Relaxed structures: I41/amd Sn(110) on P4/mmm MnPd(001)

5 cells of Sn(110) on 4 of MnPd(001), with [1-10] along [110]; the film is strained by +0.9% and −2.6% in the plane and +0.9% along its normal. The learned potential PET-MAD placed the film on the substrate, for up to three pairs of terminations. DFT then relaxed up to 6 Å on each side of the interface, with the rest of the substrate held and the rest of the film rigid, and the same atoms of each slab alone.

The interface (Mn32Pd32Sn30), relaxed in r2SCAN+rVV10:
94
Lattice="-8.0373 0 0 -4.0187 -8.0373 0 0 0 38.4" pbc="T T F"
Pd -8.037 -6.028 6.765
Pd -4.019 -6.028 6.765
Pd -6.028 -4.019 6.765
Pd -2.009 -4.019 6.765
Pd -8.037 -2.009 6.765
Pd -4.019 -2.009 6.765
Pd -6.028 0 6.765
Pd -2.009 0 6.765
Mn -10.047 -6.028 8.565
Mn -6.028 -6.028 8.565
Mn -8.037 -4.019 8.565
Mn -4.019 -4.019 8.565
Mn -6.028 -2.009 8.565
Mn -2.009 -2.009 8.565
Mn -4.019 0 8.565
Mn 0 0 8.565
Pd -8.037 -6.028 10.364
Pd -4.019 -6.028 10.364
Pd -6.028 -4.019 10.364
Pd -2.009 -4.019 10.364
Pd -8.037 -2.009 10.364
Pd -4.019 -2.009 10.364
Pd -6.028 0 10.364
Pd -2.009 0 10.364
Mn -10.047 -6.028 12.164
Mn -6.028 -6.028 12.164
Mn -8.037 -4.019 12.164
Mn -4.019 -4.019 12.164
Mn -6.028 -2.009 12.164
Mn -2.009 -2.009 12.164
Mn -4.019 0 12.164
Mn 0 0 12.164
Pd -8.037 -6.028 13.964
Pd -4.019 -6.028 13.964
Pd -6.028 -4.019 13.964
Pd -2.009 -4.019 13.964
Pd -8.037 -2.009 13.964
Pd -4.019 -2.009 13.964
Pd -6.028 0 13.964
Pd -2.009 0 13.964
Mn -10.048 -6.031 15.75
Mn -6.035 -6.035 15.744
Mn -8.041 -4.022 15.743
Mn -4.018 -4.017 15.747
Mn -6.031 -2.004 15.747
Mn -2.014 -2.002 15.748
Mn -8.04 -8.035 15.755
Mn -8.037 -0.007 15.755
Pd -8.04 -6.031 17.547
Pd -4.033 -6.039 17.547
Pd -6.033 -4.021 17.545
Pd -2.012 -4.011 17.532
Pd -8.04 -2.013 17.548
Pd -6.033 -8.02 17.569
Pd -4.031 -2.003 17.551
Pd -6.029 -0.014 17.57
Mn -10.06 -6.016 19.267
Mn -8.065 -4.023 19.344
Mn -4 -4.033 19.321
Mn -6.046 -2.051 19.343
Mn -2.021 -2.008 19.288
Mn -6.047 -5.981 19.355
Mn -4.005 -0.004 19.412
Mn -0.01 -0.022 19.393
Sn -8.436 -5.844 21.52
Sn -3.643 -5.821 21.531
Sn -3.649 -2.231 21.539
Sn -5.993 -7.664 21.628
Sn -6.024 -3.983 21.569
Sn -8.463 -2.244 21.561
Sn -6.037 -0.323 21.556
Sn -7.071 -5.253 24.15
Sn -7.055 -1.237 24.239
Sn -3.046 -1.097 24.241
Sn -3.056 -5.154 24.372
Sn -9.085 -3.215 25.374
Sn -9.116 -7.278 25.499
Sn -4.963 -7.165 25.462
Sn -5.035 -3.126 25.456
Sn -7.042 -6.984 27.602
Sn -3.024 -5.377 27.602
Sn -7.042 -3.769 27.602
Sn -3.024 -2.162 27.602
Sn -7.042 -0.555 27.602
Sn -5.032 -7.8 29.737
Sn -9.05 -6.193 29.737
Sn -5.032 -4.585 29.737
Sn -9.05 -2.978 29.737
Sn -5.032 -1.37 29.737
Sn -11.061 -6.991 31.76
Sn -7.042 -5.384 31.76
Sn -3.024 -3.776 31.76
Sn -7.042 -2.169 31.76
Sn -3.024 -0.562 31.76

The strained slab of I41/amd Sn(110) alone (Sn30), relaxed in r2SCAN+rVV10:
30
Lattice="-8.0373 0 0 -4.0187 -8.0373 0 0 0 24" pbc="T T F"
Sn -8.66 -6.866 6.81
Sn -4.643 -5.258 6.806
Sn -8.661 -3.651 6.808
Sn -4.64 -2.043 6.807
Sn -0.626 -0.435 6.808
Sn -10.89 -7.013 8.755
Sn -6.869 -5.405 8.756
Sn -2.852 -3.799 8.755
Sn -6.87 -2.19 8.754
Sn -2.851 -0.583 8.758
Sn -4.89 -6.721 10.991
Sn -8.908 -5.113 10.991
Sn -4.89 -3.506 10.99
Sn -8.908 -1.899 10.991
Sn -4.89 -0.291 10.991
Sn -7.061 -7.063 13.01
Sn -3.042 -5.455 13.01
Sn -7.061 -3.848 13.01
Sn -3.042 -2.241 13.01
Sn -7.061 -0.633 13.01
Sn -5.05 -7.879 15.145
Sn -9.069 -6.271 15.145
Sn -5.05 -4.664 15.145
Sn -9.069 -3.056 15.145
Sn -5.05 -1.449 15.145
Sn -11.079 -7.07 17.168
Sn -7.061 -5.463 17.168
Sn -3.042 -3.855 17.168
Sn -7.061 -2.248 17.168
Sn -3.042 -0.64 17.168
